Relaxed crystal structures

BaPb2IF5 (P4/nmm), relaxed in r2SCAN+rVV10:
{"group": "P4/nmm", "origin": 2, "cell": {"a": 6.014, "c": 9.845}, "sites": [["Ba", "2a", 0.75, 0.25, 0], ["Pb", "2c", 0.25, 0.25, 0.2663], ["Pb", "2c", 0.25, 0.25, 0.693], ["I", "2b", 0.75, 0.25, 0.5], ["F", "2c", 0.25, 0.25, 0.0336], ["F", "8j", 0.0139, 0.0139, 0.8209]]}

TlPbF3 (P4/nmm), relaxed in r2SCAN+rVV10:
{"group": "P4/nmm", "origin": 2, "cell": {"a": 4.176, "c": 10.811}, "sites": [["F", "2a", 0.75, 0.25, 0], ["Pb", "2c", 0.25, 0.25, 0.1359], ["Tl", "2c", 0.25, 0.25, 0.5992], ["F", "4f", 0.75, 0.25, 0.2714]]}

TlPbXeF3 (P4/nmm), relaxed in r2SCAN+rVV10:
{"group": "P4/nmm", "origin": 2, "cell": {"a": 4.171, "c": 17.726}, "sites": [["F", "2a", 0.75, 0.25, 0], ["Pb", "2c", 0.25, 0.25, 0.083], ["Tl", "2c", 0.25, 0.25, 0.7548], ["F", "4f", 0.75, 0.25, 0.166], ["Xe", "2c", 0.25, 0.25, 0.4117]]}

Tl3PbF5 (P4/nmm), relaxed in r2SCAN+rVV10:
{"group": "P4/nmm", "origin": 2, "cell": {"a": 4.189, "c": 20.569}, "sites": [["F", "2a", 0.75, 0.25, 0], ["Tl", "2c", 0.25, 0.25, 0.0675], ["Tl", "2c", 0.25, 0.25, 0.8291], ["F", "4f", 0.75, 0.25, 0.2387], ["Pb", "2c", 0.25, 0.25, 0.3097], ["F", "4f", 0.75, 0.25, 0.3807], ["Tl", "2c", 0.25, 0.25, 0.5516]]}

Tl2PbOF2 (P4/nmm), relaxed in r2SCAN+rVV10:
{"group": "P4/nmm", "origin": 2, "cell": {"a": 4.064, "c": 15.254}, "sites": [["O", "2a", 0.75, 0.25, 0], ["Pb", "2c", 0.25, 0.25, 0.0752], ["Tl", "2c", 0.25, 0.25, 0.7662], ["F", "4f", 0.75, 0.25, 0.3286], ["Tl", "2c", 0.25, 0.25, 0.4232]]}

Tl3PbXeF5 (P4/nmm), relaxed in r2SCAN+rVV10:
{"group": "P4/nmm", "origin": 2, "cell": {"a": 4.182, "c": 27.524}, "sites": [["F", "2a", 0.75, 0.25, 0], ["Pb", "2c", 0.25, 0.25, 0.0533], ["F", "4f", 0.75, 0.25, 0.1065], ["Tl", "2c", 0.25, 0.25, 0.8428], ["Tl", "2c", 0.25, 0.25, 0.2353], ["F", "4f", 0.75, 0.25, 0.2859], ["Tl", "2c", 0.25, 0.25, 0.6634], ["Xe", "2c", 0.25, 0.25, 0.4433]]}
